Relaxed crystal structures

Au2ScInO4 (P-3m1), relaxed in HSE06:
{"group": "P-3m1", "cell": {"a": 3.286, "c": 12.212}, "sites": [["Au", "2d", "1/3", "2/3", 0.2542], ["In", "1a", 0, 0, 0], ["Sc", "1b", 0, 0, 0.5], ["O", "2d", "1/3", "2/3", 0.0864], ["O", "2d", "1/3", "2/3", 0.4205]]}

Cu2ScInO4 (P-3m1), relaxed in HSE06:
{"group": "P-3m1", "cell": {"a": 3.265, "c": 11.475}, "sites": [["Cu", "2d", "1/3", "2/3", 0.2542], ["In", "1a", 0, 0, 0], ["Sc", "1b", 0, 0, 0.5], ["O", "2d", "1/3", "2/3", 0.0936], ["O", "2d", "1/3", "2/3", 0.4134]]}

AgCuScInO4 (P3m1), no spin, relaxed in HSE06:
{"group": "P3m1", "cell": {"a": 3.26, "c": 11.98}, "sites": [["In", "1a", 0, 0, 0], ["O", "1b", "1/3", "2/3", 0.0901], ["Cu", "1b", "1/3", "2/3", 0.2438], ["O", "1b", "1/3", "2/3", 0.3964], ["Sc", "1a", 0, 0, 0.4795], ["O", "1c", "2/3", "1/3", 0.5628], ["Ag", "1c", "2/3", "1/3", 0.7358], ["O", "1c", "2/3", "1/3", 0.9098]]}

AgAuScInO4 (P21/m), relaxed in HSE06:
{"group": "P2_1/m", "cell": {"a": 5.648, "b": 3.272, "c": 12.382, "beta": 90.07}, "sites": [["In", "2e", 0.2523, 0.25, 0.0012], ["Sc", "2e", 0.2537, 0.25, 0.4983], ["Ag", "2e", 0.589, 0.25, 0.2544], ["O", "2e", 0.5871, 0.25, 0.0846], ["O", "2e", 0.5875, 0.25, 0.4233], ["Au", "2e", 0.9203, 0.25, 0.7466], ["O", "2e", 0.919, 0.25, 0.9113], ["O", "2e", 0.9208, 0.25, 0.5832]]}

AgAuInGaO4 (P21/m), relaxed in HSE06:
{"group": "P2_1/m", "cell": {"a": 5.447, "b": 3.158, "c": 12.453, "beta": 89.94}, "sites": [["In", "2e", 0.2515, 0.25, 0.0018], ["Ga", "2e", 0.2544, 0.25, 0.5006], ["Ag", "2e", 0.5851, 0.25, 0.2568], ["O", "2e", 0.5876, 0.25, 0.0879], ["O", "2e", 0.5868, 0.25, 0.4267], ["Au", "2e", 0.92, 0.25, 0.7422], ["O", "2e", 0.9195, 0.25, 0.9066], ["O", "2e", 0.9202, 0.25, 0.578]]}

Ag4Au2In3Ga3O12 (C2/m), relaxed in HSE06:
{"group": "C2/m", "cell": {"a": 16.341, "b": 3.152, "c": 12.479, "beta": 89.98}, "sites": [["In", "2a", 0, 0, 0], ["In", "4i", 0.334, 0, 0.002], ["Ga", "2c", 0, 0, 0.5], ["Ga", "4i", 0.3351, 0, 0.5003], ["Au", "4i", 0.7765, 0, 0.2578], ["O", "4i", 0.7766, 0, 0.0935], ["O", "4i", 0.7766, 0, 0.422], ["Ag", "4i", 0.1135, 0, 0.2565], ["O", "4i", 0.1123, 0, 0.088], ["O", "4i", 0.112, 0, 0.4258], ["Ag", "4i", 0.4433, 0, 0.2575], ["O", "4i", 0.4449, 0, 0.0906], ["O", "4i", 0.4447, 0, 0.4251]]}

Ag2Au4In3Ga3O12 (C2/m), relaxed in HSE06:
{"group": "C2/m", "cell": {"a": 5.468, "b": 9.46, "c": 12.425, "beta": 90.06}, "sites": [["In", "2a", 0, 0, 0], ["In", "4g", 0, 0.3342, 0], ["Ga", "2c", 0, 0, 0.5], ["Ga", "4h", 0, 0.3356, 0.5], ["Ag", "4i", 0.3309, 0, 0.2577], ["O", "4i", 0.3301, 0, 0.0865], ["O", "4i", 0.3267, 0, 0.4299], ["Au", "8j", 0.3359, 0.3309, 0.2572], ["O", "8j", 0.3348, 0.3318, 0.0927], ["O", "8j", 0.3366, 0.3299, 0.4218]]}

AgAuInGaO4 (P2/m), relaxed in HSE06:
{"group": "P2/m", "cell": {"a": 5.455, "b": 3.176, "c": 6.445, "beta": 106.41}, "sites": [["In", "1a", 0, 0, 0], ["Ga", "1e", 0.5, 0.5, 0], ["Au", "1g", 0.5, 0, 0.5], ["Ag", "1f", 0, 0.5, 0.5], ["O", "2m", 0.4113, 0, 0.171], ["O", "2n", 0.8603, 0.5, 0.1576]]}

AgAuInGaO4 (P2/c), relaxed in HSE06:
{"group": "P2/c", "cell": {"a": 6.461, "b": 6.325, "c": 5.458, "beta": 106.7}, "sites": [["In", "2e", 0, 0.1291, 0.25], ["Ga", "2e", 0, 0.623, 0.25], ["Ag", "2f", 0.5, 0.8627, 0.25], ["Au", "2f", 0.5, 0.3863, 0.25], ["O", "4g", 0.1616, 0.1436, 0.6501], ["O", "4g", 0.168, 0.6069, 0.6299]]}

AgAuInGaO4 (Pmma), relaxed in HSE06:
{"group": "Pmma", "cell": {"a": 12.378, "b": 3.176, "c": 5.461}, "sites": [["In", "2a", 0, 0, 0], ["Ga", "2d", 0, 0.5, 0.5], ["Au", "2e", 0.25, 0, 0.3465], ["Ag", "2f", 0.25, 0.5, 0.8211], ["O", "4i", 0.0854, 0, 0.3533], ["O", "4j", 0.0786, 0.5, 0.808]]}
